Relaxed structures from a DFT study of Si on In's site at the In core of the 30° Shockley partial in InP (F-43m)

They can include metastable forms and reference structures, such as a clean host or a free molecule. Learned potentials proposed many of the starting structures, and made any amorphous part.

The defect in the dipole's cell (In287P288Si, charge +3), relaxed in r2SCAN:
576
Lattice="22.3452 -20.4671 0.9988 21.172 20.4671 -0.9253 0 0 16.707" pbc="T T T"
P 13.006 9.788 -0.405
P 27.514 9.782 -0.251
In 15.43 10.639 -0.284
In 29.911 10.637 -0.333
P 15.455 13.213 -0.269
P 17.893 6.393 -0.226
P 25.141 6.379 -0.187
In 20.31 7.231 -0.188
In 27.537 7.235 -0.247
P 20.282 9.787 -0.206
In 22.695 10.632 -0.2
P 22.697 13.187 -0.163
In 17.886 14.044 -0.18
In 25.104 14.037 -0.197
P 22.811 2.969 -0.101
In 25.204 3.829 -0.126
P 17.949 16.609 -0.088
P 25.127 16.591 -0.115
In 20.382 17.471 -0.063
In 15.861 0.442 0.037
In 22.953 0.418 0.04
P 13.523 -0.481 0.141
In 20.708 -2.981 0.174
In 28.017 -2.99 0.243
In 13.551 -3.035 0.293
P 30.529 -7.229 0.394
P 32.977 -3.744 0.37
In 11.179 -6.566 0.484
In 32.945 -6.35 0.483
P 11.229 -4.053 0.494
P 8.742 -7.292 0.624
In 6.347 -3.011 0.739
In 35.424 -3.021 0.817
P 6.385 -0.448 0.872
In 4.051 0.465 0.993
P 42.907 -0.433 1.091
P 35.72 -0.461 1.218
In 40.513 0.433 1.151
P 4.405 2.999 1.245
In 6.86 3.827 1.305
P 6.92 6.385 1.421
In 35.992 3.951 1.49
P 35.984 6.475 1.55
P 9.972 -0.64 1.632
In 33.568 0.669 1.646
In 9.359 7.195 1.618
P 11.893 2.919 1.718
P 33.577 3.148 1.709
In 31.164 7.252 1.695
P 31.147 9.796 1.727
In 11.792 10.655 1.665
In 14.302 3.824 1.846
P 14.244 6.383 1.765
P 28.769 6.395 1.831
P 16.648 9.798 1.818
In 26.308 10.632 1.844
In 28.799 3.852 1.881
P 21.523 6.381 1.908
In 16.665 7.234 1.85
In 23.929 7.23 1.901
P 23.903 9.783 1.886
In 19.07 10.635 1.879
P 19.085 13.197 1.912
P 26.305 13.184 1.877
In 21.504 14.046 1.932
P 19.184 2.979 1.957
P 26.428 2.967 1.962
In 21.592 3.827 1.975
P 21.557 16.605 2.022
In 23.973 17.469 1.997
P 24.221 -0.437 2.116
P 31.396 -0.439 2.093
In 12.243 0.407 2.143
In 19.353 0.43 2.139
In 26.62 0.42 2.082
In 21.943 -16.615 2.244
P 16.954 -0.426 2.187
P 19.523 -17.48 2.288
P 22.006 -14.059 2.331
In 24.427 -13.209 2.339
In 22.005 -6.386 2.34
P 21.944 -3.83 2.265
In 17.106 -2.979 2.299
In 24.355 -2.991 2.275
In 17.228 -13.167 2.392
P 17.211 -10.623 2.423
P 24.448 -10.649 2.371
In 19.623 -9.78 2.374
In 26.87 -9.809 2.419
P 19.593 -7.228 2.357
P 26.864 -7.243 2.389
In 14.756 -6.403 2.445
P 14.713 -3.849 2.407
P 29.255 -3.833 2.367
In 31.681 -3.004 2.423
In 29.285 -6.406 2.466
In 9.963 -3.104 2.477
P 31.724 -10.691 2.562
In 12.38 -9.818 2.562
P 12.361 -7.274 2.606
P 34.159 -7.226 2.601
In 7.536 -6.44 2.719
In 36.594 -6.421 2.823
P 7.56 -3.89 2.777
In 7.817 0.425 2.803
P 36.646 -3.847 2.913
In 39.093 -3.013 3.008
P 2.946 -0.438 3.096
P 39.296 -0.45 3.233
In 0.557 0.436 3.152
In 36.953 0.485 3.327
P 8.133 2.924 3.377
P 37.107 3.024 3.564
In 10.593 3.718 3.746
P 10.583 6.304 3.728
In 34.788 7.285 3.664
In 32.322 3.957 3.813
P 32.37 6.475 3.798
In 12.999 7.205 3.835
P 13.004 9.783 3.773
In 29.934 10.642 3.826
In 27.551 7.245 3.924
P 27.529 9.793 3.92
In 15.427 10.632 3.902
P 15.45 13.203 3.926
P 15.528 2.97 3.971
P 29.995 3.001 3.984
In 17.951 3.822 4.029
In 25.212 3.829 4.045
P 17.885 6.381 3.952
P 25.155 6.38 3.983
In 20.303 7.227 3.99
P 20.283 9.786 3.968
In 22.697 10.637 3.977
P 22.711 13.196 4.01
In 17.879 14.039 4.003
In 25.122 14.053 3.978
P 22.82 2.97 4.068
P 17.933 16.603 4.1
P 25.185 16.614 4.058
In 20.361 17.462 4.12
P 27.785 -0.457 4.216
P 20.602 -0.434 4.21
In 15.665 0.425 4.238
In 22.995 0.421 4.193
In 30.132 0.467 4.158
P 23.122 -17.477 4.332
In 25.55 -16.617 4.338
In 20.726 -2.986 4.347
In 18.358 -16.598 4.392
P 25.625 -14.06 4.433
In 20.814 -13.195 4.427
P 23.214 -7.239 4.437
In 18.384 -6.389 4.448
P 18.326 -3.836 4.379
P 25.576 -3.844 4.384
In 27.992 -3.011 4.431
P 13.226 -0.437 4.368
P 18.398 -14.046 4.471
In 28.052 -13.22 4.501
P 28.086 -10.656 4.519
P 20.819 -10.64 4.461
In 16.009 -9.789 4.524
In 23.235 -9.797 4.457
P 15.98 -7.243 4.517
In 25.631 -6.405 4.466
In 13.479 -2.987 4.474
P 13.606 -10.651 4.62
In 30.513 -9.82 4.633
P 30.523 -7.24 4.575
P 32.97 -3.77 4.571
In 11.117 -6.36 4.668
In 32.944 -6.369 4.67
P 11.061 -3.772 4.686
P 8.741 -7.274 4.793
In 6.433 -3.004 4.906
In 35.416 -3.014 5.003
P 6.72 -0.443 4.996
In 4.274 0.423 5.134
P 42.844 -0.443 5.285
P 35.696 -0.445 5.389
In 40.464 0.437 5.361
P 4.44 2.977 5.409
In 6.882 3.808 5.462
P 6.93 6.371 5.584
In 35.983 3.937 5.684
P 35.981 6.466 5.745
In 9.362 7.192 5.787
In 11.792 10.652 5.844
In 33.535 0.675 5.877
P 11.842 2.884 5.925
P 33.561 3.157 5.898
P 14.23 6.358 5.946
In 31.145 7.287 5.906
P 31.139 9.824 5.911
In 14.274 3.792 6.034
P 28.758 6.404 6.013
In 16.655 7.218 6.028
P 16.646 9.783 5.997
In 26.309 10.625 6.017
P 19.193 2.977 6.129
P 26.41 2.966 6.144
In 21.6 3.824 6.148
In 28.778 3.862 6.073
P 21.528 6.378 6.08
In 23.935 7.224 6.072
P 23.904 9.778 6.059
In 19.068 10.627 6.054
P 19.09 13.19 6.086
P 26.3 13.175 6.056
In 21.507 14.044 6.104
P 21.565 16.604 6.188
In 23.98 17.476 6.155
P 16.979 -0.434 6.283
P 24.171 -0.447 6.31
P 31.365 -0.45 6.277
In 19.374 0.428 6.271
In 26.553 0.417 6.289
In 21.93 -16.613 6.427
P 19.509 -17.479 6.474
P 22 -14.058 6.511
In 24.418 -13.204 6.519
P 24.443 -10.646 6.549
P 19.585 -7.233 6.542
In 21.996 -6.393 6.522
P 14.715 -3.855 6.533
P 21.93 -3.838 6.451
P 29.241 -3.841 6.55
In 17.107 -2.985 6.455
In 24.338 -2.999 6.457
In 17.223 -13.171 6.575
P 17.207 -10.626 6.61
In 19.619 -9.785 6.555
In 26.866 -9.812 6.599
P 26.858 -7.248 6.567
In 14.763 -6.406 6.604
In 29.278 -6.413 6.646
In 31.666 -3.011 6.615
In 12.106 0.399 6.564
P 31.726 -10.696 6.738
In 12.379 -9.816 6.701
P 12.364 -7.274 6.697
P 34.158 -7.233 6.786
In 7.533 -6.461 6.902
In 9.929 -3.105 6.915
In 36.585 -6.404 7.009
P 7.531 -3.914 6.994
P 36.624 -3.827 7.113
In 39.076 -3.007 7.193
P 2.977 -0.428 7.189
In 7.677 0.441 7.228
In 0.581 0.434 7.276
P 39.234 -0.444 7.438
In 36.866 0.475 7.581
P 8.089 2.959 7.579
P 9.931 -0.632 7.739
P 37.091 3.016 7.76
In 34.769 7.307 7.848
In 10.561 3.737 7.942
P 10.574 6.317 7.908
In 32.325 3.934 8.025
P 32.363 6.465 7.982
In 12.996 7.206 8.012
P 13.006 9.783 7.95
In 29.914 10.634 8.015
P 15.558 2.974 8.144
P 17.896 6.39 8.127
In 27.539 7.236 8.111
P 20.285 9.784 8.144
P 27.515 9.783 8.101
In 15.429 10.636 8.077
P 15.456 13.209 8.1
P 29.982 3.005 8.158
In 17.969 3.837 8.2
In 25.204 3.823 8.233
P 25.144 6.375 8.165
In 20.313 7.228 8.164
In 22.698 10.629 8.151
P 22.7 13.185 8.187
In 17.887 14.04 8.176
In 25.107 14.034 8.154
P 25.129 16.589 8.235
In 30.119 0.471 8.329
P 22.809 2.966 8.252
P 17.952 16.604 8.265
In 20.382 17.469 8.291
P 27.766 -0.454 8.384
P 20.55 -0.43 8.399
In 15.865 0.441 8.39
In 22.953 0.415 8.389
P 23.134 -17.48 8.498
In 25.563 -16.62 8.498
In 20.707 -2.983 8.527
P 13.526 -0.481 8.494
In 18.339 -16.607 8.578
P 25.628 -14.064 8.599
In 20.808 -13.201 8.608
P 20.818 -10.647 8.639
In 23.233 -9.802 8.637
P 23.211 -7.245 8.614
In 18.369 -6.384 8.628
In 25.627 -6.408 8.643
P 18.301 -3.829 8.56
P 25.566 -3.849 8.561
In 13.553 -3.035 8.646
In 27.975 -3.005 8.607
P 18.394 -14.055 8.651
In 28.059 -13.234 8.669
P 28.087 -10.667 8.694
In 15.993 -9.782 8.704
P 15.96 -7.232 8.699
P 13.579 -10.617 8.801
In 30.513 -9.826 8.809
P 30.521 -7.247 8.752
In 11.18 -6.566 8.838
In 32.939 -6.363 8.848
P 11.23 -4.053 8.847
P 32.967 -3.77 8.751
P 8.744 -7.294 8.973
In 6.349 -3.014 9.089
In 35.4 -2.943 9.202
P 6.386 -0.451 9.223
In 4.054 0.464 9.342
P 42.902 -0.435 9.447
In 40.505 0.425 9.516
P 35.54 -0.388 9.63
P 4.406 2.998 9.597
In 6.861 3.826 9.659
P 6.92 6.384 9.776
In 35.936 3.917 9.871
P 35.976 6.451 9.911
P 9.973 -0.64 9.983
In 9.36 7.194 9.973
In 11.795 10.652 10.02
P 11.893 2.918 10.071
P 33.537 3.115 10.085
P 14.245 6.38 10.118
In 31.144 7.288 10.082
P 31.138 9.826 10.094
In 14.304 3.822 10.199
P 28.759 6.401 10.194
In 16.667 7.229 10.204
P 16.652 9.791 10.172
P 23.904 9.781 10.239
In 19.074 10.631 10.231
In 26.309 10.632 10.198
P 26.306 13.185 10.23
P 19.186 2.977 10.312
P 26.418 2.968 10.327
In 21.594 3.824 10.331
In 28.793 3.855 10.263
P 21.525 6.378 10.261
In 23.932 7.227 10.254
P 19.092 13.192 10.264
In 21.509 14.043 10.284
In 23.978 17.467 10.348
P 31.269 -0.467 10.412
P 21.563 16.602 10.371
P 16.957 -0.426 10.541
P 24.184 -0.444 10.486
In 12.245 0.407 10.496
In 19.358 0.428 10.495
In 26.572 0.419 10.469
P 19.524 -17.488 10.642
In 21.941 -16.62 10.597
P 21.931 -3.837 10.622
In 24.34 -2.996 10.635
P 22.002 -14.064 10.687
In 17.213 -13.178 10.748
In 24.423 -13.215 10.694
P 24.441 -10.656 10.726
In 19.617 -9.787 10.728
P 26.85 -7.257 10.743
P 19.586 -7.235 10.712
In 21.997 -6.392 10.696
P 29.216 -3.856 10.721
In 17.107 -2.978 10.654
P 17.206 -10.632 10.778
In 26.863 -9.819 10.773
In 14.757 -6.4 10.801
In 29.268 -6.421 10.818
P 14.713 -3.846 10.762
In 9.963 -3.104 10.829
In 31.623 -2.99 10.76
In 33.47 0.674 10.769
P 31.726 -10.694 10.919
In 12.378 -9.81 10.923
P 12.361 -7.266 10.963
P 34.165 -7.232 10.957
In 7.537 -6.441 11.07
P 7.561 -3.891 11.129
In 36.59 -6.396 11.18
In 7.818 0.424 11.155
P 36.643 -3.816 11.274
In 39.101 -3.016 11.362
P 2.955 -0.44 11.447
In 0.569 0.436 11.499
P 39.302 -0.46 11.604
In 36.93 0.405 11.679
P 8.134 2.923 11.731
P 37.12 2.967 11.899
In 34.78 7.283 12.014
In 10.593 3.718 12.1
P 10.584 6.304 12.083
P 13.006 9.781 12.128
In 32.36 3.982 12.17
P 32.359 6.497 12.173
In 13.001 7.204 12.189
In 29.926 10.657 12.193
P 15.528 2.97 12.325
P 30.023 2.991 12.332
P 17.887 6.379 12.305
P 25.15 6.382 12.342
In 20.304 7.225 12.343
In 27.546 7.25 12.285
P 20.285 9.784 12.322
P 27.525 9.798 12.279
In 15.43 10.632 12.251
In 22.698 10.636 12.329
P 15.457 13.203 12.267
In 25.124 14.053 12.332
P 22.817 2.971 12.43
In 17.952 3.82 12.383
In 25.209 3.83 12.408
P 22.713 13.195 12.364
In 17.887 14.034 12.355
P 17.947 16.596 12.448
P 25.186 16.614 12.411
In 30.127 0.434 12.503
In 20.372 17.459 12.469
P 20.596 -0.435 12.574
P 27.766 -0.448 12.594
In 15.666 0.425 12.591
In 22.987 0.422 12.568
P 23.128 -17.477 12.683
In 18.348 -16.61 12.739
In 25.554 -16.615 12.691
P 18.324 -3.839 12.736
P 25.573 -3.844 12.742
In 20.724 -2.987 12.706
P 13.226 -0.436 12.722
P 18.393 -14.058 12.822
P 25.627 -14.058 12.786
In 20.808 -13.2 12.781
P 20.816 -10.644 12.815
In 23.232 -9.798 12.812
P 23.213 -7.24 12.792
In 18.383 -6.391 12.804
In 25.63 -6.404 12.822
In 13.479 -2.985 12.828
In 27.984 -2.997 12.786
In 28.054 -13.216 12.856
P 28.089 -10.651 12.873
In 16.008 -9.792 12.878
P 15.98 -7.246 12.872
P 30.528 -7.233 12.923
P 32.973 -3.761 12.883
P 13.606 -10.652 12.976
In 30.515 -9.813 12.987
In 11.116 -6.355 13.024
In 32.947 -6.357 13.015
P 11.06 -3.767 13.041
P 8.737 -7.261 13.152
In 6.434 -3.004 13.259
In 35.39 -2.942 13.34
P 6.724 -0.443 13.349
In 4.278 0.425 13.487
Si 33.564 0.705 13.5
P 42.869 -0.446 13.634
In 40.498 0.442 13.7
P 35.567 -0.339 13.805
P 4.441 2.979 13.763
In 6.884 3.81 13.816
P 6.932 6.375 13.938
In 35.967 3.867 13.991
P 35.962 6.408 14.083
In 9.365 7.197 14.141
P 33.585 2.901 14.165
In 11.796 10.659 14.195
P 11.842 2.884 14.279
P 14.231 6.358 14.3
In 31.137 7.298 14.266
P 16.647 9.783 14.347
P 31.136 9.832 14.274
In 14.274 3.792 14.388
In 28.797 3.854 14.397
P 21.525 6.38 14.437
P 28.758 6.401 14.369
In 16.655 7.218 14.381
In 23.931 7.228 14.427
P 23.901 9.781 14.416
In 19.07 10.627 14.408
In 26.306 10.628 14.374
P 19.092 13.189 14.441
P 26.298 13.178 14.413
P 31.691 -0.28 14.494
P 19.19 2.978 14.485
P 26.422 2.972 14.503
In 21.596 3.826 14.505
In 21.509 14.044 14.458
P 21.568 16.604 14.543
In 23.982 17.477 14.509
P 16.975 -0.435 14.639
In 19.368 0.429 14.631
P 24.184 -0.442 14.681
In 26.568 0.424 14.665
P 19.521 -17.474 14.819
In 21.939 -16.606 14.777
P 21.934 -3.837 14.808
In 17.105 -2.986 14.81
In 24.344 -2.995 14.815
P 22.007 -14.051 14.863
In 17.203 -13.198 14.921
In 24.426 -13.192 14.872
P 24.456 -10.632 14.902
In 19.612 -9.794 14.909
P 19.584 -7.239 14.896
P 26.887 -7.217 14.918
In 21.997 -6.394 14.877
P 14.714 -3.856 14.888
P 29.307 -3.772 14.888
In 31.736 -2.889 14.91
In 12.104 0.4 14.918
P 17.2 -10.647 14.961
In 26.88 -9.788 14.952
In 14.762 -6.407 14.957
In 29.312 -6.361 14.991
P 31.729 -10.69 15.091
In 12.378 -9.815 15.053
P 12.363 -7.273 15.051
P 34.163 -7.223 15.131
In 7.529 -6.455 15.262
In 36.592 -6.394 15.339
In 9.927 -3.103 15.271
P 7.528 -3.909 15.351
P 36.641 -3.81 15.416
In 39.097 -2.999 15.535
P 2.985 -0.427 15.543
In 0.591 0.438 15.63
In 7.676 0.441 15.583
P 39.267 -0.437 15.764
In 36.91 0.495 15.862
P 8.089 2.96 15.933
P 9.929 -0.631 16.095
P 37.108 3.027 16.091
In 34.777 7.295 16.177
In 10.561 3.738 16.296
In 32.381 3.86 16.273
P 10.575 6.319 16.261
P 32.388 6.404 16.297
In 12.996 7.21 16.365
P 15.556 2.975 16.498
P 30.016 3.006 16.493
In 30.271 0.482 16.599
In 17.966 3.84 16.555
P 27.889 -0.434 16.716
P 20.551 -0.429 16.755
P 23.136 -17.475 16.852
In 18.356 -16.597 16.921
In 25.565 -16.616 16.851
P 18.302 -3.83 16.914
P 25.6 -3.83 16.912
P 25.632 -14.058 16.952
P 18.399 -14.047 17
In 20.814 -13.193 16.958
In 28.063 -13.226 17.021
P 28.092 -10.656 17.046
P 20.825 -10.639 16.991
In 23.241 -9.791 16.988
P 23.227 -7.233 16.966
In 18.369 -6.385 16.98
In 25.645 -6.392 16.994
P 13.58 -10.628 17.146
In 15.993 -9.788 17.052
P 15.96 -7.236 17.051
In 30.517 -9.813 17.159
